Relaxed structures: CuGeF6

Biaxial strain was applied to CuGeF6 in the (001) plane. Positive strain is tensile. Indices refer to the conventional cell of the ordered crystal (P-1). On the hexagonal axes of the simpler crystal in which F and Ge aren't told apart, (001) is of the type {0001}. The atoms and the rest of the lattice relaxed, so that the only stress is the imposed one.

CuGeF6 (P-1), spin-polarized, relaxed in HSE06:
{"group": "P-1", "cell": {"a": 4.994, "b": 5.154, "c": 5.21, "alpha": 62.35, "beta": 89.87, "gamma": 61.73}, "sites": [["Cu", "1a", 0, 0, 0], ["F", "2i", 0.1588, 0.1018, 0.2571], ["F", "2i", 0.2581, 0.1048, 0.7405], ["F", "2i", 0.3915, 0.4344, 0.2803], ["Ge", "1f", 0.5, 0, 0.5]]}

CuGeF6 (P-1), -0.5% biaxial strain in the (001) plane, spin-polarized, relaxed in HSE06:
{"group": "P-1", "cell": {"a": 4.97, "b": 5.131, "c": 5.213, "alpha": 62.51, "beta": 89.84, "gamma": 61.69}, "sites": [["Cu", "1a", 0, 0, 0], ["F", "2i", 0.1565, 0.1041, 0.2571], ["F", "2i", 0.2572, 0.1086, 0.7397], ["F", "2i", 0.3946, 0.4342, 0.2805], ["Ge", "1f", 0.5, 0, 0.5]]}

CuGeF6 (P-1), -0.5% biaxial strain in the (001) plane, spin-polarized, relaxed in PBEsol:
{"group": "P-1", "cell": {"a": 4.849, "b": 5.02, "c": 5.176, "alpha": 63.16, "beta": 89.73, "gamma": 61.84}, "sites": [["Cu", "1a", 0, 0, 0], ["F", "2i", 0.1345, 0.1242, 0.2547], ["F", "2i", 0.2541, 0.1312, 0.7412], ["F", "2i", 0.4144, 0.4337, 0.2802], ["Ge", "1f", 0.5, 0, 0.5]]}

CuGeF6 (P-1), -0.5% biaxial strain in the (001) plane, spin-polarized, relaxed in r2SCAN:
{"group": "P-1", "cell": {"a": 4.805, "b": 4.93, "c": 5.168, "alpha": 63.26, "beta": 89.68, "gamma": 61.68}, "sites": [["Cu", "1a", 0, 0, 0], ["F", "2i", 0.1339, 0.1279, 0.2563], ["F", "2i", 0.2548, 0.1365, 0.7384], ["F", "2i", 0.4195, 0.4374, 0.2784], ["Ge", "1f", 0.5, 0, 0.5]]}

CuGeF6 (P-1), -1% biaxial strain in the (001) plane, spin-polarized, relaxed in HSE06:
{"group": "P-1", "cell": {"a": 4.945, "b": 5.106, "c": 5.216, "alpha": 62.66, "beta": 89.81, "gamma": 61.69}, "sites": [["Cu", "1a", 0, 0, 0], ["F", "2i", 0.1541, 0.1067, 0.2571], ["F", "2i", 0.2564, 0.1124, 0.7389], ["F", "2i", 0.398, 0.4342, 0.2807], ["Ge", "1f", 0.5, 0, 0.5]]}

CuGeF6 (P-1), -1% biaxial strain in the (001) plane, spin-polarized, relaxed in PBEsol:
{"group": "P-1", "cell": {"a": 4.824, "b": 4.995, "c": 5.179, "alpha": 63.33, "beta": 89.69, "gamma": 61.84}, "sites": [["Cu", "1a", 0, 0, 0], ["F", "2i", 0.1325, 0.1262, 0.2549], ["F", "2i", 0.2534, 0.1346, 0.7406], ["F", "2i", 0.4173, 0.4336, 0.2805], ["Ge", "1f", 0.5, 0, 0.5]]}

CuGeF6 (P-1), -1% biaxial strain in the (001) plane, spin-polarized, relaxed in r2SCAN:
{"group": "P-1", "cell": {"a": 4.781, "b": 4.905, "c": 5.173, "alpha": 63.43, "beta": 89.63, "gamma": 61.68}, "sites": [["Cu", "1a", 0, 0, 0], ["F", "2i", 0.1321, 0.1296, 0.2567], ["F", "2i", 0.2541, 0.1397, 0.7378], ["F", "2i", 0.4222, 0.4373, 0.2787], ["Ge", "1f", 0.5, 0, 0.5]]}

CuGeF6 (P-1), -1.5% biaxial strain in the (001) plane, spin-polarized, relaxed in HSE06:
{"group": "P-1", "cell": {"a": 4.92, "b": 5.08, "c": 5.219, "alpha": 62.81, "beta": 89.78, "gamma": 61.69}, "sites": [["Cu", "1a", 0, 0, 0], ["F", "2i", 0.1518, 0.1091, 0.2572], ["F", "2i", 0.2556, 0.1161, 0.7381], ["F", "2i", 0.4014, 0.4341, 0.281], ["Ge", "1f", 0.5, 0, 0.5]]}

CuGeF6 (P-1), -1.5% biaxial strain in the (001) plane, spin-polarized, relaxed in PBEsol:
{"group": "P-1", "cell": {"a": 4.8, "b": 4.97, "c": 5.184, "alpha": 63.5, "beta": 89.65, "gamma": 61.84}, "sites": [["Cu", "1a", 0, 0, 0], ["F", "2i", 0.1307, 0.1279, 0.2551], ["F", "2i", 0.2526, 0.1378, 0.7399], ["F", "2i", 0.4201, 0.4335, 0.2807], ["Ge", "1f", 0.5, 0, 0.5]]}

CuGeF6 (P-1), -1.5% biaxial strain in the (001) plane, spin-polarized, relaxed in r2SCAN:
{"group": "P-1", "cell": {"a": 4.757, "b": 4.88, "c": 5.178, "alpha": 63.6, "beta": 89.59, "gamma": 61.68}, "sites": [["Cu", "1a", 0, 0, 0], ["F", "2i", 0.1303, 0.1312, 0.257], ["F", "2i", 0.2534, 0.1427, 0.7373], ["F", "2i", 0.4247, 0.4373, 0.279], ["Ge", "1f", 0.5, 0, 0.5]]}

CuGeF6 (P-1), -1.5% biaxial strain in the (001) plane, other dimensions held, spin-polarized, relaxed in HSE06:
{"group": "P-1", "cell": {"a": 4.92, "b": 5.08, "c": 5.188, "alpha": 62.69, "beta": 89.88, "gamma": 61.69}, "sites": [["Cu", "1a", 0, 0, 0], ["F", "2i", 0.1488, 0.1125, 0.2565], ["F", "2i", 0.2575, 0.1161, 0.7397], ["F", "2i", 0.4024, 0.4345, 0.2801], ["Ge", "1f", 0.5, 0, 0.5]]}

CuGeF6 (P-1), -1.5% biaxial strain in the (001) plane, other dimensions held, spin-polarized, relaxed in PBEsol:
{"group": "P-1", "cell": {"a": 4.8, "b": 4.97, "c": 5.151, "alpha": 63.31, "beta": 89.77, "gamma": 61.84}, "sites": [["Cu", "1a", 0, 0, 0], ["F", "2i", 0.1279, 0.1318, 0.254], ["F", "2i", 0.2542, 0.1379, 0.741], ["F", "2i", 0.4214, 0.4341, 0.2795], ["Ge", "1f", 0.5, 0, 0.5]]}

CuGeF6 (P-1), -1.5% biaxial strain in the (001) plane, other dimensions held, spin-polarized, relaxed in r2SCAN:
{"group": "P-1", "cell": {"a": 4.757, "b": 4.88, "c": 5.144, "alpha": 63.43, "beta": 89.74, "gamma": 61.68}, "sites": [["Cu", "1a", 0, 0, 0], ["F", "2i", 0.1274, 0.135, 0.2558], ["F", "2i", 0.2552, 0.1429, 0.7383], ["F", "2i", 0.426, 0.4378, 0.2778], ["Ge", "1f", 0.5, 0, 0.5]]}
